Relaxed structures from a DFT study of these cases:
- an O vacancy with added H near the interface of amorphous HfO2 on amorphous Al2O3
- an O vacancy near the interface of amorphous HfO2 on amorphous Al2O3

They can include metastable forms and reference structures, such as a clean host or a free molecule. Learned potentials proposed many of the starting structures, and made any amorphous part.

A periodic cell (Al52HHf40O157, charge +3), relaxed in r2SCAN:
250
Lattice="11 0 0 0 11 0 0 0 23.3476" pbc="T T T"
Al 3.336 7.16 0.031
O 0.77 4.495 0.147
Hf 0.086 6.533 0.245
Hf 1.22 9.466 0.328
Hf 4.709 2.27 0.448
O 9.685 3.085 0.516
O 3.793 5.447 0.547
O 2.459 0.132 0.592
O 7.127 7.236 0.657
Hf 8.188 1.841 0.804
Hf 4.525 9.999 1.027
O 10.095 8.225 1.149
Hf 8.095 8.92 1.065
O 1.807 7.595 1.192
O 4.427 7.837 1.362
O 8.611 10.976 1.481
O 7.514 4.961 1.581
O 0.972 1.889 1.676
Hf 5.417 5.796 1.805
O 6.346 9.803 1.787
O 4.446 1.112 2.033
O 5.101 3.736 1.957
O 10.223 5.63 2.028
Hf 0.064 3.718 2.108
O 0.955 9.823 2.369
O 7.112 1.776 2.67
Hf 2.343 0.679 2.754
O 3.526 9.909 2.84
O 1.728 4.357 2.875
Hf 2.94 7.976 3.083
Hf 10.717 8.293 3.131
O 8.475 9.016 3.153
Hf 8.484 5.266 3.308
Hf 7.423 10.876 3.313
O 3.992 6.298 3.362
O 9.566 3.477 3.541
O 6.641 6.46 3.493
O 1.247 7.124 3.628
Hf 5.284 2.595 3.661
O 3.449 1.823 4.112
O 9.456 6.965 4.183
O 1.23 0.834 4.427
O 7.106 4.006 4.357
Hf 2.581 5.093 4.424
O 8.938 0.53 4.513
O 4.505 4.213 4.544
Hf 7.483 7.96 4.711
O 6.349 9.766 4.689
Hf 8.388 2.502 5.036
O 10.808 9.125 4.96
O 6.43 1.623 5.239
O 3.161 8.24 5.267
Hf 10.745 0.081 5.466
O 1.828 3.525 5.485
Hf 5.779 5.569 5.459
O 7.805 6.094 5.744
O 5.748 7.589 5.82
O 1.33 6.081 5.873
Hf 2.579 1.641 6.035
Hf 4.7 9.357 5.998
O 4.138 0.281 6.111
Hf 10.399 7.235 6.123
O 10.267 2.039 6.152
O 10.087 5.159 6.228
O 8.591 8.653 6.217
O 3.898 5.644 6.561
O 1.395 0.056 6.84
O 4.252 2.8 6.805
O 8.175 3.195 6.914
Hf 0.756 4.268 6.998
Hf 2.619 7.182 7.101
Hf 5.63 1.341 7.232
O 0.833 8.228 7.314
O 6.297 5.028 7.388
O 9.886 10.657 7.431
Hf 8.376 5.123 7.49
O 7.69 0.865 7.649
Hf 7.918 9.873 7.611
O 5.87 10.141 7.626
O 1.688 2.546 7.837
O 9.465 6.963 7.927
O 3.675 8.782 7.862
Hf 9.454 1.795 8.045
Hf 4.608 4.271 8.158
O 1.732 5.546 8.313
O 10.225 3.813 8.373
Hf 0.651 9.996 8.382
O 3.96 0.961 8.733
O 5.906 2.749 8.845
O 0.005 0.89 9.38
O 4.224 5.993 9.411
O 8.403 9.298 9.405
Hf 4.296 10.081 9.413
O 8.366 5.375 9.624
Hf 2.187 1.777 9.655
O 3.437 3.545 9.721
O 2.126 10.469 9.723
Hf 9.463 7.416 9.891
O 0.059 8.681 9.934
O 8.904 2.282 9.972
O 5.775 8.593 10.02
Hf 2.36 5.313 10.203
Hf 9.795 4.1 10.291
O 5.915 0.14 10.357
O 1.023 3.766 10.467
O 2.321 7.326 10.507
Hf 5.418 2.094 10.729
H 6.348 4.647 10.829
O 10.559 6.023 10.946
Hf 4.454 7.383 10.893
Hf 7.236 9.718 11.075
Hf 10.162 0.995 11.315
O 3.623 1.522 11.291
O 5.648 4.188 11.318
O 3.671 9.258 11.253
Hf 1.539 9.047 11.435
O 8.355 7.873 11.496
O 1.207 1.518 11.678
O 8.262 0.342 11.752
O 10.166 3.02 12.041
O 10.916 10.202 12.069
Al 0.941 3.295 12.214
O 3.475 5.758 12.169
O 5.942 6.714 12.178
O 6.356 1.981 12.615
Al 10.709 6.232 12.702
Al 2.685 1.225 12.79
Al 5.212 5.223 12.781
Al 7.44 7.342 12.943
O 0.977 7.515 12.887
O 6.888 9.15 12.998
O 0.861 4.924 13.052
O 2.071 10.406 13.217
Al 8.024 1.354 13.292
O 8.97 6.003 13.305
O 2.279 2.958 13.382
Al 2.463 6.612 13.529
O 9.833 0.882 13.585
O 4.155 0.635 13.706
Al 0.273 10.709 13.846
O 6.542 4.522 13.872
O 3.496 8.077 13.913
Al 5.572 1.525 14.152
O 8.587 2.847 14.22
Al 8.267 4.56 14.184
Al 3.547 9.962 14.261
O 6.99 0.491 14.539
O 4.549 5.687 14.451
Al 1.589 4.091 14.713
O 6.806 7.272 14.721
Al 6.806 9.729 14.666
O 0.874 1.206 14.859
Al 10.211 2.164 14.874
Al 4.878 7.474 14.961
O 2.069 5.82 15.092
O 5.135 9.411 15.205
O 10.746 9.674 15.18
O 10.833 3.868 15.258
Al 5.491 4.476 15.32
O 5.256 2.698 15.491
O 8.167 9.207 15.673
O 3.048 10.74 15.802
O 8.407 5.197 15.856
O 2.399 3.158 16.012
Al 8.175 7.375 15.959
Al 2.182 1.301 16.054
O 9.968 7.091 16.11
O 9.631 1.248 16.278
Al 10.266 5.206 16.436
Al 9.302 10.437 16.376
Al 0.061 8.473 16.463
O 4.28 7.221 16.617
Al 2.35 6.268 16.829
O 5.892 4.887 16.985
O 1.627 7.928 17.134
Al 4.283 10.268 17.06
Al 5.554 2.286 17.269
O 0.75 5.521 17.334
O 7.27 2.847 17.422
Al 7.675 4.68 17.436
O 5.377 0.6 17.49
O 7.346 7.122 17.51
O 8.043 0.009 17.639
Al 8.569 1.679 17.596
O 10.361 9.695 17.614
O 2.55 1.505 17.752
Al 2.573 3.344 17.801
Al 5.577 7.537 17.794
O 9.596 4.401 17.942
O 3.212 5.127 17.923
O 5.489 9.248 17.954
O 2.933 10.047 18.244
O 4.44 3.111 18.453
Al 4.909 4.927 18.529
Al 6.766 10.312 18.624
Al 2.087 8.632 18.708
O 1.172 3.511 18.922
Al 0.203 5.029 19.016
O 9.186 2.069 19.17
O 7.651 5.14 19.161
O 5.303 6.554 19.195
Al 10.685 10.366 19.233
Al 2.679 0.49 19.289
Al 7.999 7.016 19.306
O 0.848 0.63 19.537
O 9.716 6.938 19.515
O 7.582 8.901 19.464
Al 8.849 3.848 19.643
O 0.669 8.988 19.694
O 1.125 6.257 19.962
O 3.063 7.911 19.957
O 6.7 0.444 20.102
Al 0.978 2.297 20.198
O 2.735 1.986 20.308
O 5.361 4.42 20.311
Al 3.972 3.188 20.442
O 9.453 10.77 20.399
Al 8.277 1.266 20.54
Al 0.006 7.555 20.473
O 10.318 4.238 20.551
O 3.787 10.647 20.557
Al 2.698 6.305 20.795
O 7.863 3.037 20.898
Al 5.741 6.102 21.005
O 7.265 7.027 21.029
O 2.985 4.526 21.142
Al 7.252 8.778 21.185
Al 3.99 8.89 21.153
Al 5.296 0.3 21.281
O 5.072 2.237 21.468
O 5.666 9.392 21.561
Al 6.399 3.49 21.665
O 4.336 6.97 21.737
O 0.483 2.396 21.919
Al 9.579 10.63 22.142
O 0.116 8.086 22.188
O 8.508 1.009 22.326
Al 10.408 3.864 22.346
O 6.413 5.106 22.432
O 8.415 9.309 22.433
O 1.96 6.339 22.451
O 9.478 5.548 22.723
O 3.133 8.97 22.795
Al 2.529 4.553 22.922
O 0.126 10.95 22.892
O 5.187 0.378 23.067
Al 1.361 1.521 23.282
O 6.639 2.724 23.322
O 2.837 2.781 23.255
Al 7.812 5.736 23.32

A periodic cell (Al52HHf40O157, charge +1), relaxed in r2SCAN:
250
Lattice="11 0 0 0 11 0 0 0 23.3476" pbc="T T T"
Al 7.797 5.739 -0.001
Al 3.317 7.168 0.028
O 0.761 4.52 0.151
Hf 0.064 6.56 0.248
Hf 1.2 9.499 0.336
Hf 4.702 2.299 0.447
O 2.428 0.17 0.544
O 9.676 3.094 0.512
O 3.769 5.459 0.538
O 7.122 7.256 0.646
Hf 8.177 1.851 0.809
Hf 4.517 9.998 0.983
O 10.064 8.241 1.149
Hf 8.074 8.945 1.071
O 1.752 7.61 1.185
O 4.426 7.835 1.34
O 8.596 10.99 1.473
O 7.49 4.984 1.605
O 0.98 1.941 1.67
Hf 5.379 5.826 1.841
O 6.323 9.824 1.791
O 4.421 1.145 2.016
O 5.076 3.759 1.959
O 10.198 5.656 2.025
Hf 0.061 3.768 2.138
O 0.896 9.867 2.356
O 7.075 1.778 2.644
Hf 2.335 0.717 2.741
O 3.455 9.938 2.691
O 1.66 4.416 3.001
Hf 2.909 8.007 3.097
Hf 10.678 8.333 3.141
O 8.452 9.039 3.162
Hf 8.452 5.287 3.348
O 3.932 6.298 3.346
Hf 7.379 10.888 3.348
O 9.539 3.493 3.535
O 6.602 6.479 3.499
Hf 5.273 2.626 3.666
O 1.192 7.17 3.712
O 3.442 1.845 4.108
O 9.443 6.989 4.19
O 7.071 3.993 4.342
O 1.228 0.854 4.422
O 8.934 0.552 4.497
O 4.494 4.245 4.573
Hf 2.583 5.146 4.551
Hf 7.481 7.966 4.74
O 6.341 9.758 4.713
Hf 8.369 2.512 5.038
O 3.212 8.455 5.028
O 10.782 9.154 4.984
O 6.428 1.595 5.198
Hf 10.737 0.114 5.472
O 1.85 3.53 5.534
Hf 5.764 5.577 5.521
O 7.788 6.054 5.697
O 5.749 7.58 5.861
Hf 2.588 1.621 6.047
Hf 4.643 9.307 6.033
O 4.158 0.271 6.06
O 10.102 5.134 6.138
O 1.401 6.093 6.062
Hf 10.561 7.215 6.094
O 10.263 2.076 6.167
O 8.557 8.658 6.239
O 3.865 5.665 6.621
O 1.387 0.032 6.819
O 4.262 2.798 6.805
O 8.137 3.205 6.894
Hf 0.674 4.187 7.029
Hf 5.608 1.3 7.231
O 6.313 5.023 7.422
O 0.934 8.225 7.352
O 9.872 10.672 7.417
Hf 8.427 5.136 7.469
O 7.677 0.891 7.619
Hf 2.603 6.996 7.646
Hf 7.899 9.892 7.602
O 5.856 10.174 7.673
O 1.606 2.474 7.814
O 9.575 6.962 7.85
O 3.716 8.726 7.888
Hf 9.421 1.832 8.073
Hf 4.642 4.207 8.203
O 10.104 3.837 8.413
O 1.525 5.41 8.45
Hf 0.623 9.978 8.36
O 3.853 0.885 8.593
O 5.853 2.684 8.901
O 4.107 5.967 9.266
O 10.988 0.876 9.371
O 8.387 9.285 9.375
Hf 4.308 10.098 9.441
O 8.38 5.478 9.537
Hf 2.183 1.721 9.615
O 3.262 3.547 9.622
O 2.104 10.415 9.719
Hf 9.405 7.364 9.853
O 0.002 8.693 9.918
O 8.854 2.245 10.002
O 5.776 8.558 9.973
O 2.292 7.334 10.094
Hf 2.279 5.223 10.304
O 5.886 0.097 10.386
O 0.876 3.78 10.526
Hf 9.622 4.085 10.466
Hf 4.468 7.326 10.775
Hf 5.502 2.189 10.877
O 10.491 6.044 10.991
Hf 7.224 9.709 11.06
O 3.676 1.439 11.189
O 3.636 9.124 11.243
Hf 10.191 0.916 11.302
Hf 1.514 8.997 11.344
O 8.281 7.856 11.435
O 5.144 3.991 11.515
O 1.268 1.475 11.622
O 8.309 0.273 11.767
O 10.185 2.811 12.096
H 8.386 4.399 12.058
O 3.35 5.941 12.11
O 5.904 6.689 12.136
O 10.97 10.16 12.09
Al 0.904 3.219 12.226
Al 2.752 1.214 12.714
O 6.499 1.956 12.67
Al 5.19 5.188 12.747
Al 10.691 6.271 12.733
O 1.039 7.494 12.806
Al 7.415 7.34 12.917
O 6.86 9.141 12.988
O 0.743 4.862 13.065
O 2.125 10.437 13.21
Al 8.105 1.309 13.328
O 2.286 2.946 13.346
O 8.999 6.281 13.474
Al 2.515 6.697 13.557
O 4.233 0.65 13.652
O 9.848 0.785 13.655
Al 8.292 4.536 13.911
O 6.536 4.559 13.865
Al 0.336 10.692 13.865
O 3.501 8.138 13.989
Al 5.649 1.514 14.168
O 8.622 2.823 14.262
Al 3.585 10.006 14.253
O 4.495 5.682 14.405
O 7.04 0.452 14.579
Al 1.583 4.101 14.676
O 6.74 7.296 14.712
Al 6.833 9.687 14.672
O 0.894 1.214 14.867
Al 10.228 2.14 14.891
Al 4.886 7.48 14.961
O 2.034 5.85 15.066
O 10.823 9.64 15.193
O 10.871 3.828 15.291
Al 5.492 4.483 15.28
O 5.154 9.453 15.252
O 5.28 2.693 15.483
O 8.223 9.15 15.63
O 8.418 5.193 15.773
O 3.101 10.812 15.781
Al 8.21 7.271 15.863
Al 2.212 1.347 16.029
O 2.441 3.199 15.986
O 10.003 7.062 16.141
O 9.673 1.218 16.304
Al 10.269 5.184 16.399
Al 9.314 10.409 16.354
Al 0.066 8.448 16.483
O 4.294 7.208 16.609
Al 2.345 6.264 16.818
O 5.89 4.883 16.953
Al 4.318 10.275 17.024
O 1.64 7.919 17.145
Al 5.565 2.298 17.26
O 0.76 5.498 17.32
O 7.283 2.844 17.408
Al 7.69 4.682 17.365
O 5.387 0.613 17.518
O 7.369 7.118 17.459
Al 8.572 1.661 17.576
O 10.357 9.68 17.619
O 8.035 10.992 17.607
O 2.542 1.54 17.737
Al 2.568 3.375 17.785
Al 5.608 7.539 17.76
O 9.6 4.398 17.918
O 3.22 5.144 17.925
O 5.49 9.247 17.951
O 2.942 10.064 18.208
O 4.449 3.126 18.443
Al 4.929 4.941 18.508
Al 6.76 10.321 18.608
Al 2.102 8.651 18.697
O 1.174 3.525 18.924
Al 0.192 5.038 19
O 7.644 5.139 19.106
O 9.182 2.062 19.154
O 5.325 6.57 19.171
Al 10.687 10.371 19.226
Al 2.687 0.506 19.258
Al 7.997 7.017 19.264
O 7.58 8.908 19.446
O 0.853 0.637 19.526
O 9.715 6.946 19.497
Al 8.836 3.851 19.607
O 0.682 8.998 19.689
O 1.119 6.264 19.95
O 3.067 7.92 19.944
O 6.701 0.444 20.093
Al 0.984 2.303 20.19
O 2.741 1.993 20.295
O 5.355 4.443 20.3
Al 3.971 3.206 20.422
O 9.453 10.776 20.393
Al 8.272 1.276 20.529
O 10.294 4.25 20.538
Al 0.001 7.564 20.461
O 3.789 10.652 20.535
Al 2.693 6.316 20.782
O 7.846 3.044 20.865
Al 5.744 6.117 20.992
O 7.267 7.034 20.994
O 2.977 4.537 21.129
Al 3.987 8.895 21.145
Al 7.248 8.78 21.167
Al 5.291 0.318 21.267
O 5.074 2.254 21.443
O 5.661 9.398 21.561
Al 6.398 3.504 21.654
O 4.332 6.978 21.724
O 0.479 2.42 21.907
Al 9.554 10.639 22.14
O 0.084 8.097 22.175
O 8.491 1.026 22.313
Al 10.389 3.885 22.346
O 6.422 5.121 22.414
O 1.948 6.36 22.433
O 8.389 9.323 22.427
O 9.457 5.553 22.724
O 3.119 8.976 22.785
Al 2.515 4.573 22.909
O 0.093 10.965 22.89
O 5.177 0.407 23.048
O 2.832 2.808 23.238
Al 1.351 1.558 23.278
O 6.633 2.744 23.312

A periodic cell (Al52HHf40O157, charge +2, net moment 1 μB), relaxed in r2SCAN:
250
Lattice="11 0 0 0 11 0 0 0 23.3476" pbc="T T T"
Al 3.305 7.156 0.032
O 0.752 4.506 0.151
Hf 0.054 6.543 0.235
Hf 1.191 9.482 0.34
Hf 4.692 2.288 0.442
O 9.672 3.075 0.52
O 3.756 5.447 0.541
O 2.425 0.15 0.562
O 7.106 7.254 0.636
Hf 8.171 1.836 0.822
Hf 4.508 9.991 0.989
O 10.057 8.22 1.148
Hf 8.071 8.932 1.093
O 1.741 7.591 1.188
O 4.412 7.825 1.346
O 8.586 10.972 1.494
O 7.487 4.975 1.591
O 0.973 1.916 1.681
Hf 5.372 5.808 1.829
O 6.313 9.815 1.804
O 4.418 1.137 2.017
O 5.072 3.746 1.959
O 10.202 5.646 2.033
Hf 0.056 3.747 2.126
O 0.899 9.825 2.369
Hf 2.333 0.69 2.747
O 7.086 1.764 2.666
O 3.462 9.921 2.714
O 1.673 4.373 2.978
Hf 2.909 7.983 3.087
Hf 10.688 8.265 3.128
O 8.437 9.008 3.173
Hf 8.441 5.256 3.331
O 3.93 6.27 3.338
Hf 7.369 10.864 3.36
O 9.534 3.466 3.529
O 6.597 6.442 3.505
Hf 5.271 2.606 3.655
O 1.205 7.114 3.7
O 3.458 1.795 4.127
O 9.427 6.95 4.192
O 7.064 3.962 4.349
O 1.232 0.812 4.435
O 8.939 0.514 4.505
Hf 2.577 5.118 4.516
O 4.484 4.212 4.584
Hf 7.463 7.923 4.733
O 6.33 9.719 4.727
Hf 8.367 2.478 5.018
O 3.203 8.396 5.037
O 10.782 9.103 4.967
O 6.419 1.55 5.183
Hf 10.739 0.053 5.463
O 1.851 3.49 5.511
Hf 5.752 5.523 5.558
O 7.776 6.017 5.72
O 5.735 7.529 5.866
Hf 2.584 1.599 6.042
O 1.391 6.049 6.028
Hf 4.638 9.256 6.02
O 4.128 0.218 6.121
O 10.092 5.099 6.14
Hf 10.529 7.184 6.092
O 10.286 2.038 6.159
O 8.563 8.605 6.233
O 3.877 5.597 6.674
O 1.404 10.991 6.833
O 4.25 2.757 6.87
O 8.142 3.159 6.883
Hf 0.669 4.13 6.989
Hf 5.616 1.232 7.188
O 0.902 8.195 7.322
O 9.899 10.605 7.425
O 6.317 5.008 7.482
Hf 8.421 5.099 7.459
O 7.698 0.805 7.553
Hf 2.572 6.942 7.588
Hf 7.917 9.814 7.616
O 5.869 10.086 7.704
O 1.616 2.425 7.823
O 9.565 6.928 7.867
O 3.695 8.672 7.856
Hf 9.427 1.755 8.031
Hf 4.671 4.162 8.294
O 10.101 3.783 8.393
O 1.48 5.364 8.408
Hf 0.68 9.937 8.358
O 3.937 0.822 8.772
O 5.906 2.543 8.788
O 3.962 6.047 9.29
O 0.01 0.807 9.374
O 8.427 9.234 9.411
Hf 4.321 9.902 9.433
Hf 2.17 1.675 9.635
O 3.222 3.552 9.641
O 8.388 5.458 9.553
O 2.14 10.353 9.772
Hf 9.414 7.311 9.876
O 1.948 7.4 9.879
O 8.869 2.173 9.955
O 5.863 8.447 10.041
O 0.031 8.607 9.952
Hf 2.156 5.21 10.292
Hf 9.642 4.025 10.375
O 0.855 3.673 10.497
O 5.844 10.985 10.486
Hf 5.432 2.021 10.692
O 5.508 4.086 10.832
Hf 4.735 7.024 10.896
O 10.566 5.96 10.957
O 3.637 8.767 11.135
Hf 7.265 9.643 11.1
Hf 10.166 0.887 11.287
O 3.607 1.559 11.258
Hf 1.516 8.947 11.425
O 8.465 7.887 11.565
O 1.201 1.434 11.655
O 8.244 0.303 11.769
H 8.121 4.267 11.785
O 3.197 6.04 11.93
O 6.296 6.398 12.034
O 10.103 2.83 12.062
Al 6.541 4.605 12.093
O 10.937 10.126 12.085
Al 0.857 3.172 12.229
O 6.421 2.192 12.572
Al 10.779 6.22 12.716
Al 2.702 1.22 12.754
O 1.086 7.456 12.82
O 0.754 4.791 13.042
Al 7.534 7.295 12.999
O 6.823 9.065 13.003
O 2.113 10.427 13.18
Al 8.089 1.396 13.264
O 2.229 2.902 13.374
O 9.087 6.087 13.433
O 4.22 0.654 13.631
O 9.832 0.813 13.618
Al 2.756 6.626 13.601
O 6.702 4.595 13.869
Al 0.303 10.695 13.853
O 3.544 8.209 13.971
Al 5.587 1.621 14.087
Al 8.432 4.571 14.246
O 8.629 2.838 14.258
Al 3.575 10.024 14.259
O 6.981 0.543 14.428
O 4.434 5.894 14.399
Al 6.816 9.79 14.633
Al 1.539 4.105 14.672
O 6.822 7.265 14.751
O 0.854 1.202 14.883
Al 10.22 2.134 14.902
Al 4.919 7.56 15
Al 5.431 4.655 15.111
O 1.996 5.847 15.059
O 10.782 9.665 15.19
O 5.225 2.857 15.326
O 10.793 3.878 15.287
O 5.182 9.501 15.265
O 8.183 9.249 15.622
O 3.042 10.796 15.766
O 8.436 5.229 15.9
Al 2.179 1.34 16.047
O 2.368 3.197 15.991
Al 8.178 7.418 15.979
O 9.958 7.126 16.176
O 9.613 1.245 16.302
Al 9.314 10.446 16.368
Al 10.255 5.226 16.479
Al 0.066 8.489 16.485
O 4.318 7.347 16.659
Al 2.298 6.284 16.803
O 5.859 4.915 16.873
Al 4.333 10.333 16.999
Al 5.502 2.427 17.109
O 1.632 7.95 17.131
O 5.298 0.756 17.236
O 7.246 2.87 17.345
Al 7.621 4.669 17.389
O 0.739 5.542 17.351
O 7.34 7.214 17.532
Al 8.502 1.673 17.58
O 10.356 9.72 17.624
O 8.021 10.992 17.633
O 2.499 1.55 17.747
Al 2.552 3.391 17.781
Al 5.586 7.651 17.836
O 3.197 5.188 17.885
O 9.619 4.398 17.973
O 5.524 9.374 18.025
O 2.965 10.084 18.203
O 4.419 3.177 18.389
Al 4.898 4.991 18.453
Al 2.118 8.671 18.686
Al 6.882 10.26 18.724
O 1.185 3.551 18.944
Al 0.183 5.049 19.037
O 9.122 2.076 19.147
O 7.629 5.143 19.104
O 5.31 6.592 19.185
Al 10.696 10.393 19.241
Al 2.688 0.517 19.259
Al 8.004 6.996 19.31
O 9.723 6.912 19.521
O 7.645 8.876 19.541
O 0.858 0.651 19.551
Al 8.843 3.861 19.62
O 0.683 9.004 19.673
O 3.066 7.931 19.943
O 1.125 6.273 19.962
O 6.703 0.453 20.101
Al 1.008 2.321 20.205
O 2.762 2.006 20.287
O 5.367 4.44 20.268
Al 3.989 3.221 20.398
O 9.454 10.797 20.399
Al 0.012 7.574 20.46
O 3.779 10.656 20.548
Al 8.271 1.295 20.552
O 10.301 4.242 20.559
Al 2.695 6.321 20.787
O 7.871 3.068 20.909
Al 5.714 6.096 20.998
O 7.258 6.986 21.033
O 2.992 4.541 21.128
Al 7.242 8.727 21.247
Al 3.975 8.902 21.152
Al 5.284 0.32 21.268
O 5.077 2.255 21.436
O 5.658 9.388 21.561
Al 6.395 3.497 21.666
O 4.318 6.976 21.729
O 0.481 2.409 21.915
Al 9.552 10.633 22.145
O 0.087 8.101 22.175
O 8.478 1.011 22.329
Al 10.38 3.865 22.355
O 6.371 5.104 22.438
O 1.938 6.347 22.436
O 8.401 9.311 22.452
O 9.442 5.54 22.729
O 3.109 8.967 22.792
Al 2.509 4.561 22.905
O 0.089 10.959 22.903
O 5.164 0.397 23.048
O 2.821 2.794 23.239
Al 1.344 1.538 23.286
O 6.628 2.725 23.323
Al 7.775 5.737 23.328
